Relaxed crystal structures

GaS (R-3m), relaxed in vdW-DF-cx:
{"group": "R-3m", "cell": {"a": 3.593, "c": 23.211}, "sites": [["Ga", "6c", 0, 0, 0.0525], ["S", "6c", 0, 0, 0.2338]]}

GaS (P63/mmc), relaxed in vdW-DF-cx:
{"group": "P6_3/mmc", "cell": {"a": 3.583, "c": 15.537}, "sites": [["Ga", "4f", "1/3", "2/3", 0.1714], ["S", "4f", "1/3", "2/3", 0.6009]]}

Ga4Se3S (P3m1), relaxed in vdW-DF-cx:
{"group": "P3m1", "cell": {"a": 3.719, "c": 15.904}, "sites": [["Se", "1c", "2/3", "1/3", 0.1008], ["Ga", "1b", "1/3", "2/3", 0.1764], ["Ga", "1b", "1/3", "2/3", 0.3298], ["Se", "1c", "2/3", "1/3", 0.4057], ["Se", "1b", "1/3", "2/3", 0.6078], ["Ga", "1c", "2/3", "1/3", 0.6836], ["Ga", "1c", "2/3", "1/3", 0.8372], ["S", "1b", "1/3", "2/3", 0.9023]]}

Ga4Se3S (Pm), relaxed in vdW-DF-cx:
{"group": "Pm", "cell": {"a": 6.443, "b": 3.72, "c": 8.203, "beta": 105.19}, "sites": [["Ga", "1a", 0.0564, 0, 0.1543], ["Ga", "1b", 0.5469, 0.5, 0.1538], ["Ga", "1a", 0.9498, 0, 0.8456], ["Ga", "1b", 0.4484, 0.5, 0.8457], ["S", "1b", 0.2627, 0.5, 0.286], ["Se", "1a", 0.7684, 0, 0.3048], ["Se", "1a", 0.5651, 0, 0.6942], ["Se", "1b", 0.0648, 0.5, 0.6931]]}

Ga3AlSe4 (P3m1), relaxed in vdW-DF-cx:
{"group": "P3m1", "cell": {"a": 3.757, "c": 16.116}, "sites": [["Se", "1c", "2/3", "1/3", 0.0997], ["Ga", "1b", "1/3", "2/3", 0.1737], ["Ga", "1b", "1/3", "2/3", 0.3251], ["Se", "1c", "2/3", "1/3", 0.3986], ["Se", "1b", "1/3", "2/3", 0.5973], ["Ga", "1c", "2/3", "1/3", 0.6718], ["Al", "1c", "2/3", "1/3", 0.8265], ["Se", "1b", "1/3", "2/3", 0.8985]]}

InGa3Se3S (P3m1), relaxed in vdW-DF-cx:
{"group": "P3m1", "cell": {"a": 3.784, "c": 16.109}, "sites": [["Se", "1c", "2/3", "1/3", 0.0934], ["Ga", "1b", "1/3", "2/3", 0.1661], ["Ga", "1b", "1/3", "2/3", 0.3177], ["Se", "1c", "2/3", "1/3", 0.3909], ["Se", "1b", "1/3", "2/3", 0.5883], ["Ga", "1c", "2/3", "1/3", 0.6615], ["In", "1c", "2/3", "1/3", 0.824], ["S", "1b", "1/3", "2/3", 0.9012]]}

InGaSe2 (I4/mcm), relaxed in vdW-DF-cx:
{"group": "I4/mcm", "cell": {"a": 7.911, "c": 6.331}, "sites": [["In", "4a", 0, 0, 0.25], ["Ga", "4b", 0, 0.5, 0.25], ["Se", "8h", 0.1675, 0.6675, 0]]}
